Relaxed structures: In0.875Ga0.125As/In0.3125Al0.6875As0.5Sb0.5 on In0.375Al0.625As(001)

Each layer is strained to the substrate's lattice, and an alloy is one quasirandom cell.

Bulk In0.3125Al0.6875As0.5Sb0.5, strained in its (001) plane (11 Al, 8 As, 5 In and 8 Sb atoms), relaxed in r2SCAN+rVV10:
32
Lattice="8.235 0 0 0 8.235 0 0 0 12.464" pbc="T T T"
Al 4.107 0.148 0.585
Al 4.196 4.017 0.711
In 0.083 8.197 0.703
Al 8.118 4.111 0.821
As 6.123 4.052 2.214
Sb 6.079 0.039 2.258
Sb 2.076 4.155 2.31
Sb 2.235 8.184 2.397
In 6.042 6.064 3.869
In 6.144 2.141 4.009
Al 2.233 6.146 4.026
In 2.067 2.07 4.132
Sb 0.047 6.245 5.481
As 8.178 2.017 5.624
As 4.088 6.128 5.624
As 4.152 2.095 5.7
Al 4.192 8.223 6.979
Al 8.107 0.09 7.088
Al 4.128 4.12 7.077
In 0.001 4.077 7.197
As 6.112 0.028 8.537
Sb 2.071 0.025 8.557
As 2.213 4.084 8.598
As 6.032 4.108 8.614
Al 6.116 6.194 9.915
Al 6.051 2.062 10.013
Al 2.101 6.056 10.012
Al 2.198 2.169 10.109
Sb 8.222 2.163 11.528
Sb 8.194 6.031 11.498
As 4.147 2.112 11.599
Sb 4.14 6.173 11.639

A superlattice of the two layers (15 Al, 36 As, 3 Ga, 30 In and 12 Sb atoms), relaxed in r2SCAN:
96
Lattice="8.235 0 0 0 8.235 0 0 0 37.4565" pbc="T T T"
In 4.109 8.215 0.721
In 8.222 0.038 0.793
In 0.013 4.108 0.839
Ga 4.102 4.119 0.805
As 2.068 0.02 2.346
As 2.163 4.101 2.312
As 6.069 4.13 2.27
As 6.147 8.229 2.335
In 6.141 2.079 3.886
In 2.07 6.17 3.893
In 6.153 6.161 3.897
In 2.089 2.068 3.956
As 4.147 2.059 5.546
As 8.202 2.064 5.488
As 4.113 6.18 5.492
As 8.228 6.17 5.461
In 4.143 4.144 7.094
In 8.203 4.133 7.072
In 4.142 8.212 7.097
In 8.201 8.218 7.079
As 2.059 0.004 8.634
As 2.05 4.117 8.616
As 6.178 4.216 8.721
As 6.166 8.134 8.736
In 2.078 2.071 10.204
In 6.162 2.065 10.203
In 2.076 6.167 10.2
Ga 6.161 6.166 10.207
As 8.138 6.188 11.643
As 0.003 2.044 11.749
As 4.214 6.1 11.724
As 4.121 2.135 11.818
Ga 4.151 4.136 13.216
In 8.21 4.147 13.253
In 4.129 8.212 13.292
In 8.219 8.202 13.296
As 6.064 4.119 14.735
As 2.177 4.155 14.663
As 6.174 0 14.891
As 2.057 8.209 14.87
In 2.082 2.139 16.321
In 6.155 2.108 16.398
In 2.107 6.101 16.392
In 6.13 6.129 16.392
As 0.028 2.189 17.937
As 8.233 6.016 17.918
As 4.09 2.105 17.999
As 4.12 6.144 18.055
Al 4.099 0.027 19.293
In 0.069 8.206 19.339
Al 4.168 4.1 19.445
Al 8.17 4.117 19.447
As 6.163 4.074 20.849
Sb 6.089 0.022 20.93
Sb 2.059 4.175 21.024
Sb 2.205 8.16 21.072
In 6.073 6.05 22.542
In 6.144 2.158 22.639
Al 2.21 6.154 22.727
In 2.073 2.059 22.79
Sb 0.044 6.245 24.182
As 8.174 2.015 24.265
As 4.163 2.096 24.344
As 4.1 6.128 24.277
Al 4.202 8.226 25.621
Al 8.106 0.105 25.744
Al 4.132 4.119 25.726
In 0.004 4.058 25.859
Sb 2.078 0.029 27.193
As 6.113 0.033 27.177
As 2.22 4.08 27.249
As 6.032 4.104 27.264
Al 6.12 6.201 28.546
Al 6.051 2.055 28.65
Al 2.104 6.062 28.648
Al 2.202 2.163 28.751
Sb 8.194 6.048 30.126
As 4.153 2.097 30.225
Sb 8.22 2.146 30.159
Sb 4.149 6.183 30.264
Al 4.115 0.147 31.69
Al 4.216 4.012 31.769
In 0.089 8.195 31.824
Al 8.105 4.112 31.884
As 6.122 4.049 33.287
Sb 2.082 4.154 33.316
Sb 6.077 0.047 33.376
Sb 2.253 8.193 33.511
In 6.012 6.049 34.956
In 6.139 2.164 35.115
Al 2.247 6.099 35.065
In 2.068 2.126 35.19
Sb 0.068 6.168 36.484
As 8.199 2.094 36.683
As 4.054 6.029 36.698
As 4.126 2.189 36.78
